Relaxed structures: Zn0.25Cd0.75Se/Cd0.1875Mg0.8125S0.8125Se0.1875 on InP(001)

Each layer is strained to the substrate's lattice, and an alloy is one quasirandom cell.

Bulk Cd0.1875Mg0.8125S0.8125Se0.1875, strained in its (001) plane (3 Cd, 13 Mg, 13 S and 3 Se atoms), relaxed in r2SCAN+rVV10:
32
Lattice="8.3226 0 0 0 8.3226 0 0 0 11.025" pbc="T T T"
Cd 0.048 8.321 0.642
Mg 4.089 8.321 0.599
Cd 0.02 4.163 0.717
Mg 4.158 4.165 0.682
S 2.157 4.175 2.104
S 6.179 4.18 2.093
S 2.149 8.31 2.091
Se 6.166 8.304 2.081
Mg 2.143 2.083 3.386
Mg 6.135 2.138 3.444
Mg 2.092 6.24 3.444
Mg 6.222 6.185 3.523
Se 0 2.051 4.769
S 4.124 2.099 4.845
S 4.135 6.224 4.843
S 0.02 6.276 4.775
Mg 4.104 -0.001 6.152
Mg 4.158 4.163 6.2
Mg 0.058 8.264 6.21
Cd 0.012 4.212 6.284
S 2.168 4.171 7.634
S 6.164 4.17 7.636
S 2.102 8.313 7.589
Se 6.224 8.312 7.596
Mg 2.12 2.081 8.923
Mg 2.131 6.243 8.945
Mg 6.235 2.134 9.007
Mg 6.205 6.188 9.03
S 0.038 2.107 10.233
S 0.029 6.216 10.227
S 4.147 2.102 10.341
S 4.138 6.222 10.354

A superlattice of the two layers (22 Cd, 19 Mg, 19 S, 29 Se and 7 Zn atoms), relaxed in r2SCAN:
96
Lattice="8.3226 0 0 0 8.3226 0 0 0 35.0086" pbc="T T T"
Cd 4.075 4.169 0.746
Cd 0.083 4.217 0.775
Zn 0.071 8.238 0.768
Cd 4.111 8.31 0.751
Se 6.353 8.278 2.142
Se 6.23 4.182 2.236
Se 1.99 8.299 2.356
Se 2.09 4.17 2.478
Cd 6.253 2.041 3.738
Zn 2.057 2.046 3.758
Zn 2.065 6.267 3.797
Cd 6.237 6.261 3.835
Se 0.102 2.073 5.227
Se 4.05 2.061 5.201
Se 0.119 6.237 5.287
Se 4.027 6.244 5.282
Cd 0.06 0.021 6.867
Cd 4.095 0.025 6.873
Cd 0.052 4.129 6.872
Cd 4.085 4.119 6.874
Se 6.244 0 8.392
Se 6.241 4.16 8.418
Se 2.072 0.109 8.558
Se 2.057 4.033 8.584
Zn 2.054 2.053 10.049
Cd 6.277 2.065 10.035
Cd 2.056 6.245 10.02
Cd 6.287 6.258 10.029
Se 4.047 2.075 11.461
Se 0.121 1.97 11.578
Se 4.161 6.24 11.574
Se 0.022 6.354 11.692
Zn 0.075 0.03 13.125
Cd 4.085 0.031 13.129
Cd 0.057 4.129 13.113
Cd 4.07 4.124 13.114
Se 6.348 0.045 14.486
Se 6.223 4.139 14.603
Se 1.974 0.02 14.736
Se 2.067 4.154 14.826
Zn 2.056 6.263 16.126
Cd 6.231 6.291 16.102
Zn 2.055 2.073 16.164
Cd 6.216 2.052 16.185
Se 0.095 2.091 17.629
Se 0.091 6.244 17.588
Se 4.038 6.255 17.59
Se 4.021 2.084 17.654
Mg 4.122 4.196 19.131
Mg 4.044 8.305 19.104
Cd 0.021 4.182 19.233
Cd 0.084 8.316 19.211
S 2.169 4.19 20.622
S 6.145 4.19 20.564
Se 6.143 8.308 20.566
S 2.172 8.307 20.665
Mg 2.175 2.105 21.914
Mg 6.144 2.149 21.938
Mg 2.112 6.231 21.988
Mg 6.212 6.189 22.011
Se 0.006 2.047 23.264
S 0.009 6.28 23.277
S 4.149 2.109 23.364
S 4.151 6.223 23.367
Mg 4.107 0.002 24.658
Mg 4.156 4.168 24.721
Mg 0.06 8.264 24.725
Cd 0.003 4.207 24.782
S 2.164 4.17 26.138
S 6.16 4.171 26.142
S 2.107 8.316 26.097
Se 6.222 8.319 26.101
Mg 2.121 2.086 27.435
Mg 2.128 6.24 27.448
Mg 6.207 2.138 27.507
Mg 6.204 6.191 27.518
S 0.023 2.115 28.71
S 0.024 6.212 28.712
S 4.143 2.114 28.864
S 4.144 6.215 28.862
Cd 0.044 0.004 30.137
Mg 4.117 8.32 30.132
Cd 0.013 4.162 30.231
Mg 4.159 4.173 30.252
S 2.148 8.314 31.573
Se 6.192 8.313 31.614
S 2.133 4.176 31.65
S 6.205 4.178 31.661
Mg 2.144 2.057 32.898
Mg 2.085 6.275 32.945
Mg 6.208 2.128 33.014
Mg 6.267 6.206 33.064
S 4.134 2.083 34.299
S 4.132 6.236 34.277
Se 0.058 1.967 34.382
S 0.059 6.347 34.358
